Relaxed structures: P4mm PbTiO3(210) on I-42d MgSiAs2(001)

2 cells of PbTiO3(210) on 2 of MgSiAs2(001), with [001] along [110]; the film is strained by +1.0% and −4.2% in the plane and +1.5% along its normal. The learned potential PET-MAD placed the film on the substrate, for up to three pairs of terminations. DFT then relaxed up to 6 Å on each side of the interface, with the rest of the substrate held and the rest of the film rigid, and the same atoms of each slab alone.

The interface (36 As, 18 Mg, 66 O, 22 Pb, 18 Si and 22 Ti atoms), relaxed in r2SCAN+rVV10:
182
Lattice="5.9008 5.9008 0 -5.9008 5.9008 0 0 0 57.6" pbc="T T F"
As 1.147 3.676 6.695
As 1.147 9.577 6.695
Mg -5.557 5.646 8.115
Mg 0.344 5.646 8.115
Si 2.47 3.303 8.393
Si 2.47 9.204 8.393
As -1.699 4.504 9.457
As 4.202 4.504 9.457
As -4.203 7.345 9.553
As 1.698 7.345 9.553
Mg -0.064 2.935 10.807
Mg -0.064 8.835 10.807
Si -2.931 5.905 10.924
Si 2.97 5.905 10.924
As -4.453 4.613 12.181
As 1.448 4.613 12.181
As -1.476 7.176 12.239
As 4.425 7.176 12.239
Si 0 0 13.541
Mg -2.95 2.95 13.541
Mg 2.95 2.95 13.541
Si 0 5.901 13.541
As 1.262 1.475 14.874
As -1.262 4.426 14.874
As 1.262 7.376 14.874
As -1.262 10.326 14.874
Si 0 2.95 16.208
Mg -2.95 5.901 16.208
Mg 2.95 5.901 16.208
Si 0 8.851 16.208
As -1.475 1.688 17.542
As 1.475 4.213 17.542
As -1.475 7.589 17.542
As 1.475 10.114 17.542
Mg 0 0 18.876
Si -2.95 2.95 18.876
Si 2.95 2.95 18.876
Mg 0 5.901 18.876
As -1.688 4.426 20.209
As 4.213 4.426 20.209
As -4.213 7.376 20.209
As 1.688 7.376 20.209
Mg 0 2.95 21.543
Si -2.95 5.901 21.543
Si 2.95 5.901 21.543
Mg 0 8.851 21.543
As -4.426 4.638 22.877
As 1.475 4.638 22.877
As -1.475 7.163 22.877
As 4.426 7.163 22.877
Si 0 0 24.21
Mg -2.95 2.95 24.21
Mg 2.95 2.95 24.21
Si 0 5.901 24.21
As 1.292 7.381 25.543
As -1.288 10.338 25.493
As 1.291 1.44 25.564
As -1.263 4.4 25.584
Si -0.054 8.847 26.803
Si 0.055 2.938 26.908
Mg 2.991 5.896 26.903
Mg -2.958 5.869 26.975
As 1.523 4.208 28.231
As -1.46 7.61 28.171
As 1.228 10.146 28.329
As -1.34 1.576 28.36
Si -2.755 3.29 29.053
Mg 0.094 5.97 29.525
Si -2.887 8.856 29.602
Mg -5.662 6.13 30.392
As -1.982 4.78 30.517
As 3.816 4.846 30.815
O 0.323 6.838 31.192
Pb -2.594 7.203 32.011
O -4.861 6.447 32.157
O 2.846 7.923 32.269
O -1.759 9.726 32.358
Ti 1.468 6.703 32.498
Ti -1.902 3.352 32.554
O -0.33 2.725 33.069
O 2 5.133 33.224
Pb 0.439 9.857 33.185
Ti 0.48 1.144 33.874
O -2.333 4.294 34.013
O 5.027 5.872 34.047
O 0.65 7.325 34.023
O 2.18 2.599 34.106
Ti 3.227 4.021 34.073
O -4.204 6.027 34.928
O -1.051 9.15 34.901
Pb 0.056 4.32 35.001
Pb 3.104 7.28 35.174
O -0.008 2.022 35.787
Ti -3.172 4.75 35.784
O 2.962 4.903 35.809
O -1.465 6.397 35.815
Ti -0.232 7.654 35.77
O 1.542 9.319 35.804
Pb -3.577 7.837 36.624
O -1.731 3.778 36.69
O 1.239 6.73 36.662
Pb -0.555 10.803 36.659
Ti -0.817 2.369 37.566
O 0.915 4.013 37.553
Ti 2.133 5.319 37.566
O -3.513 5.512 37.556
O 3.865 6.963 37.553
O -0.563 8.463 37.556
O 0.642 1.414 38.424
O 3.593 4.364 38.424
Pb -1.211 5.536 38.443
Pb 1.74 8.486 38.443
O -1.153 3.152 39.324
Ti -4.357 5.909 39.334
O 1.798 6.102 39.324
O -2.626 7.553 39.32
Ti -1.407 8.86 39.334
O 0.325 10.503 39.32
Pb 1.15 3.175 40.211
O -2.898 4.954 40.192
Pb 4.1 6.126 40.211
O 0.052 7.905 40.192
Ti -1.997 3.549 41.101
O -0.265 5.193 41.088
Ti 0.953 6.499 41.101
O -4.693 6.692 41.091
O 2.685 8.143 41.088
O -1.743 9.643 41.091
O -0.538 2.594 41.959
O 2.413 5.545 41.959
Pb -2.391 6.716 41.978
Pb 0.56 9.666 41.978
Ti 0.363 1.188 42.869
O 2.095 2.832 42.856
Ti 3.314 4.139 42.869
O -2.333 4.332 42.859
O 5.045 5.783 42.856
O 0.618 7.282 42.859
Pb -0.031 4.356 43.746
O -4.078 6.135 43.727
Pb 2.92 7.306 43.746
O -1.128 9.085 43.727
O 0.028 1.972 44.627
Ti -3.177 4.729 44.637
O 2.978 4.922 44.627
O -1.445 6.373 44.624
Ti -0.227 7.679 44.637
O 1.505 9.323 44.624
O -1.718 3.774 45.495
O 1.232 6.725 45.495
Pb -3.571 7.896 45.514
Pb -0.621 10.847 45.514
O 0.879 4.044 46.336
O 3.83 6.995 46.336
Ti -0.807 2.323 46.382
Ti 2.144 5.273 46.382
O -3.492 5.481 46.427
O -0.542 8.432 46.427
Pb -1.189 5.566 47.113
Pb 1.762 8.517 47.113
O 0.628 1.393 47.17
O 3.579 4.344 47.17
O -1.199 3.177 48.107
O 1.752 6.127 48.107
Ti -4.45 6.045 48.267
O -2.654 7.541 48.315
Ti -1.5 8.995 48.267
O 0.296 10.492 48.315
O -3.11 5.043 49.421
O -0.159 7.993 49.421
Pb 1.002 3.194 49.747
Ti -2.018 3.509 49.709
Pb 3.952 6.144 49.747
Ti 0.932 6.459 49.709
O -0.553 5.369 49.815
O -4.878 6.817 49.849
O 2.397 8.319 49.815
O -1.928 9.768 49.849
Pb -2.26 6.856 50.508
Pb 0.691 9.806 50.508
O -0.91 2.89 50.927
O 2.04 5.84 50.927

The strained slab of P4mm PbTiO3(210) alone (66 O, 22 Pb and 22 Ti atoms), relaxed in r2SCAN+rVV10:
110
Lattice="5.9008 5.9008 0 -5.9008 5.9008 0 0 0 33.6" pbc="T T F"
O 2.796 8.804 7.226
O -0.404 5.177 7.398
Ti -1.685 3.671 7.907
O -4.656 6.279 7.907
Ti 0.95 6.266 7.873
O -1.547 9.318 7.857
O 2.36 5.426 8.417
Pb 0.752 9.842 8.421
Pb -2.515 6.924 8.519
O -0.556 2.48 8.598
Ti 3.527 4.048 9.27
O 0.521 7.179 9.316
Ti 0.384 1.033 9.359
O -2.323 4.393 9.443
O 2.192 2.777 9.504
O 4.999 5.676 9.531
O -4.083 6.133 10.45
O -1.102 9.066 10.447
Pb 0.181 4.19 10.514
Pb 3.056 7.174 10.467
O 0.017 1.977 11.25
Ti -3.153 4.713 11.249
O -1.443 6.383 11.231
O 1.542 9.306 11.173
O 2.961 4.962 11.255
Ti -0.225 7.663 11.265
O -1.682 3.778 12.108
O 1.258 6.731 12.091
Pb -3.524 7.847 12.068
Pb -0.598 10.795 12.08
Ti -0.798 2.35 13.012
O 0.934 3.994 12.999
Ti 2.152 5.3 13.012
O -3.494 5.494 13.002
O 3.884 6.944 12.999
O -0.544 8.444 13.002
O 0.661 1.395 13.87
O 3.611 4.346 13.87
Pb -1.192 5.517 13.889
Pb 1.758 8.467 13.889
O -1.134 3.133 14.77
Ti -4.339 5.89 14.78
O 1.816 6.084 14.77
O -2.607 7.534 14.767
Ti -1.388 8.841 14.78
O 0.344 10.485 14.767
O -2.88 4.936 15.638
O 0.071 7.886 15.638
Pb 1.168 3.157 15.657
Pb 4.119 6.107 15.657
Ti -1.978 3.53 16.547
O -0.247 5.174 16.534
Ti 0.972 6.48 16.547
O -4.675 6.674 16.538
O 2.704 8.124 16.534
O -1.724 9.624 16.538
O -0.519 2.575 17.406
O 2.431 5.526 17.406
Pb -2.372 6.697 17.425
Pb 0.578 9.648 17.425
Ti 0.382 1.17 18.315
O 2.114 2.814 18.302
Ti 3.332 4.12 18.315
O -2.314 4.313 18.305
O 5.064 5.764 18.302
O 0.636 7.264 18.305
Pb -0.012 4.337 19.192
O -4.06 6.116 19.173
Pb 2.939 7.287 19.192
O -1.109 9.066 19.173
O 0.046 1.953 20.073
Ti -3.159 4.71 20.083
O 2.997 4.903 20.073
O -1.427 6.354 20.07
Ti -0.208 7.661 20.083
O 1.524 9.305 20.07
O -1.699 3.756 20.941
O 1.251 6.706 20.941
Pb -3.552 7.877 20.96
Pb -0.602 10.828 20.96
Ti -0.788 2.304 21.828
O 0.898 4.026 21.783
Ti 2.162 5.254 21.828
O 3.848 6.976 21.783
O -3.474 5.463 21.873
O -0.523 8.413 21.873
O 0.647 1.375 22.616
O 3.598 4.325 22.616
Pb -1.17 5.547 22.559
Pb 1.78 8.498 22.559
O -1.18 3.158 23.553
O 1.77 6.109 23.553
Ti -4.432 6.026 23.713
Ti -1.481 8.976 23.713
O -2.635 7.522 23.761
O 0.315 10.473 23.761
O -3.091 5.024 24.867
O -0.141 7.974 24.867
Pb 1.02 3.175 25.194
Ti -1.999 3.49 25.155
Pb 3.971 6.125 25.194
Ti 0.951 6.44 25.155
O -0.534 5.35 25.262
O -4.86 6.798 25.295
O 2.416 8.3 25.262
O -1.909 9.749 25.295
Pb -2.241 6.837 25.954
Pb 0.71 9.787 25.954
O -0.891 2.871 26.373
O 2.059 5.822 26.373

The interface (36 As, 18 Mg, 66 O, 22 Pb, 18 Si and 22 Ti atoms), relaxed in r2SCAN+rVV10:
182
Lattice="5.9008 5.9008 0 -5.9008 5.9008 0 0 0 57.6" pbc="T T F"
As 1.147 3.676 6.744
As 1.147 9.577 6.744
Mg -5.557 5.646 8.163
Mg 0.344 5.646 8.163
Si 2.47 3.303 8.441
Si 2.47 9.204 8.441
As -1.699 4.504 9.505
As 4.202 4.504 9.505
As -4.203 7.345 9.601
As 1.698 7.345 9.601
Mg -0.064 2.935 10.855
Mg -0.064 8.835 10.855
Si -2.931 5.905 10.972
Si 2.97 5.905 10.972
As -4.453 4.613 12.229
As 1.448 4.613 12.229
As -1.476 7.176 12.288
As 4.425 7.176 12.288
Si 0 0 13.589
Mg -2.95 2.95 13.589
Mg 2.95 2.95 13.589
Si 0 5.901 13.589
As 1.262 1.475 14.923
As -1.262 4.426 14.923
As 1.262 7.376 14.923
As -1.262 10.326 14.923
Si 0 2.95 16.256
Mg -2.95 5.901 16.256
Mg 2.95 5.901 16.256
Si 0 8.851 16.256
As -1.475 1.688 17.59
As 1.475 4.213 17.59
As -1.475 7.589 17.59
As 1.475 10.114 17.59
Mg 0 0 18.924
Si -2.95 2.95 18.924
Si 2.95 2.95 18.924
Mg 0 5.901 18.924
As -1.688 4.426 20.257
As 4.213 4.426 20.257
As -4.213 7.376 20.257
As 1.688 7.376 20.257
Mg 0 2.95 21.591
Si -2.95 5.901 21.591
Si 2.95 5.901 21.591
Mg 0 8.851 21.591
As -4.426 4.638 22.925
As 1.475 4.638 22.925
As -1.475 7.163 22.925
As 4.426 7.163 22.925
Si 0 0 24.259
Mg -2.95 2.95 24.259
Mg 2.95 2.95 24.259
Si 0 5.901 24.259
As 1.301 1.44 25.592
As -1.326 4.474 25.603
As 1.254 7.401 25.623
As -1.249 10.285 25.553
Si -0.024 2.941 26.817
Mg 2.977 5.855 26.823
Si -0.014 8.877 26.985
Mg -2.921 5.983 27.151
As 1.505 4.166 28.077
As -1.425 1.574 28.193
As -1.383 7.651 28.518
As 1.243 10.238 28.48
Si -2.676 3.372 28.942
Si 2.703 2.898 29.682
Mg 0.354 5.864 29.686
Mg 0.173 2.01 30.271
As -1.534 4.29 30.634
As 3.333 4.874 30.984
O 1.754 5.943 31.024
Pb -2.412 6.766 31.838
O -0.162 1.689 32.087
Pb 1.755 9.29 32.323
O -4.091 5.717 32.989
Ti 1.876 6.003 33.018
O 3.087 7.333 33.048
Ti -0.784 3.082 33.126
O 0.495 4.303 33.061
O -1.134 8.924 33.096
Pb 5.381 5.856 33.61
O -2.33 3.976 33.788
O 0.495 6.893 33.756
Pb 2.452 2.986 33.942
Ti -0.393 8.367 34.618
O 2.476 5.183 34.701
O -2.043 6.682 34.732
O 1.041 9.519 34.655
O -0.541 2.205 34.756
Ti -3.277 5.398 34.757
O -4.734 6.262 35.613
Pb 2.976 8.109 35.613
Pb 0.02 5.237 35.681
O -1.721 9.264 35.701
O 1.548 3.07 36.447
Ti 0.3 1.801 36.529
O -2.869 4.549 36.491
Ti 3.28 4.809 36.532
O 0.076 7.472 36.522
O 4.504 6.074 36.554
O -1.12 2.766 37.397
O 1.806 5.68 37.387
Pb -2.232 7.529 37.378
Pb 0.696 10.44 37.358
O 0.656 1.018 38.268
O 3.606 3.968 38.268
Ti -2.04 4.161 38.277
O -0.822 5.468 38.264
Ti 0.91 7.112 38.277
O 2.129 8.418 38.264
O -3.499 5.116 39.136
O -0.549 8.066 39.136
Pb 1.304 3.945 39.155
Pb 4.254 6.895 39.155
O -1.704 3.378 40.035
O 1.246 6.329 40.035
Ti -4.401 6.522 40.045
O -3.182 7.828 40.032
Ti -1.45 9.472 40.045
O -0.232 10.778 40.032
O 0.041 1.575 40.903
O 2.991 4.526 40.903
Pb -1.056 6.305 40.922
Pb 1.894 9.255 40.922
Ti -0.86 2.981 41.813
O 0.358 4.288 41.8
O -4.065 5.738 41.803
Ti 2.09 5.932 41.813
O 3.309 7.238 41.8
O -1.114 8.689 41.803
Pb 2.484 2.764 42.69
O -2.319 3.936 42.671
Pb 5.434 5.715 42.69
O 0.631 6.886 42.671
O -0.524 2.198 43.571
O 2.426 5.148 43.571
Ti -3.22 5.341 43.581
O -2.002 6.648 43.568
Ti -0.27 8.292 43.581
O 0.949 9.598 43.568
O -4.679 6.296 44.439
O -1.729 9.247 44.439
Pb 0.124 5.125 44.458
Pb 3.074 8.075 44.458
Ti 0.32 1.801 45.348
O 1.539 3.107 45.335
O -2.885 4.558 45.338
Ti 3.271 4.751 45.348
O 4.489 6.058 45.335
O 0.066 7.509 45.338
O -1.159 2.725 46.233
O 1.792 5.676 46.233
Pb -2.248 7.503 46.261
Pb 0.703 10.453 46.261
O 0.648 1.024 47.087
O 3.598 3.974 47.087
Ti -2.071 4.194 47.082
O -0.795 5.418 47.131
Ti 0.88 7.144 47.082
O 2.156 8.368 47.131
Pb 1.371 3.849 47.873
O -3.501 5.092 47.884
Pb 4.322 6.799 47.873
O -0.551 8.042 47.884
O -3.051 7.757 48.818
O -0.1 10.707 48.818
O -1.69 3.423 48.955
O 1.261 6.373 48.955
Ti -4.322 6.463 49.016
Ti -1.371 9.414 49.016
O 0.145 1.597 49.788
O 3.095 4.548 49.788
Pb -1.297 6.395 49.846
Pb 1.653 9.346 49.846
Ti -0.837 2.893 50.435
Ti 2.113 5.844 50.435
O -3.698 5.622 50.459
O -0.748 8.572 50.459
O 0.239 4.248 50.875
O 3.189 7.199 50.875

The strained slab of P4mm PbTiO3(210) alone (66 O, 22 Pb and 22 Ti atoms), relaxed in r2SCAN+rVV10:
110
Lattice="5.9008 5.9008 0 -5.9008 5.9008 0 0 0 33.6" pbc="T T F"
Pb 5.369 6.135 7.227
O -0.015 2.319 7.309
O 2.586 4.841 7.48
Pb -1.077 6.348 7.83
Pb 1.389 9.331 7.814
O -4.48 5.732 8.477
O 3.755 7.136 8.514
O -1.136 8.777 8.537
Ti -0.914 3.031 8.712
Ti 2.317 6.034 8.729
Pb 2.444 3.002 8.835
O 0.033 4.599 8.763
O -2.592 3.897 8.945
O 0.824 7.186 8.902
O -2.004 6.484 9.89
Ti -3.515 5.403 10.033
Ti -0.382 8.435 10.229
O 0.962 9.629 10.199
O 2.395 5.099 10.297
O -0.521 2.436 10.393
Pb -0.014 5.077 11.219
O -4.547 6.385 11.2
O -1.76 9.204 11.165
Pb 3.026 8.134 11.273
O -2.836 4.49 11.92
O 0.091 7.459 11.908
Ti 0.338 1.828 12.019
Ti 3.283 4.776 12.044
O 4.513 6.036 12.047
O 1.537 3.122 12.13
Pb 0.715 10.506 12.848
O 1.845 5.719 12.915
Pb -2.28 7.509 12.855
O -1.159 2.704 12.953
O 0.65 1.002 13.767
O 3.601 3.953 13.767
Ti -2.046 4.146 13.777
O -0.827 5.452 13.764
Ti 0.904 7.096 13.777
O 2.123 8.403 13.764
O -3.505 5.101 14.635
O -0.555 8.051 14.635
Pb 1.298 3.929 14.654
Pb 4.249 6.88 14.654
O -1.71 3.363 15.535
O 1.24 6.313 15.535
Ti -4.406 6.506 15.545
O -3.188 7.813 15.532
Ti -1.456 9.457 15.545
O -0.237 10.763 15.532
O 0.035 1.56 16.403
O 2.986 4.511 16.403
Pb -1.062 6.29 16.422
Pb 1.888 9.24 16.422
Ti -0.866 2.966 17.312
O 0.353 4.272 17.299
O -4.071 5.723 17.302
Ti 2.085 5.916 17.312
O 3.303 7.223 17.299
O -1.12 8.674 17.302
Pb 2.478 2.749 18.19
O -2.325 3.921 18.171
Pb 5.429 5.699 18.19
O 0.625 6.871 18.171
O -0.53 2.183 19.07
O 2.42 5.133 19.07
Ti -3.226 5.326 19.08
O -2.007 6.633 19.067
Ti -0.276 8.277 19.08
O 0.943 9.583 19.067
O -4.685 6.281 19.938
O -1.735 9.231 19.938
Pb 0.118 5.109 19.957
Pb 3.068 8.06 19.957
Ti 0.315 1.786 20.848
O 1.533 3.092 20.835
O -2.89 4.543 20.838
Ti 3.265 4.736 20.848
O 4.483 6.043 20.835
O 0.06 7.493 20.838
O -1.164 2.71 21.732
O 1.786 5.66 21.732
Pb -2.253 7.488 21.761
Pb 0.697 10.438 21.761
O 0.642 1.008 22.586
O 3.593 3.959 22.586
Ti -2.076 4.178 22.581
O -0.8 5.402 22.63
Ti 0.874 7.129 22.581
O 2.15 8.353 22.63
Pb 1.366 3.833 23.372
O -3.507 5.076 23.384
Pb 4.316 6.784 23.372
O -0.557 8.027 23.384
O -3.056 7.741 24.317
O -0.106 10.692 24.317
O -1.695 3.408 24.454
Ti -4.327 6.448 24.516
O 1.255 6.358 24.454
Ti -1.377 9.398 24.516
O 0.139 1.582 25.287
O 3.09 4.532 25.287
Pb -1.303 6.38 25.346
Pb 1.647 9.33 25.346
Ti -0.843 2.878 25.934
Ti 2.108 5.828 25.934
O -3.704 5.607 25.959
O -0.754 8.557 25.959
O 0.233 4.233 26.375
O 3.184 7.183 26.375
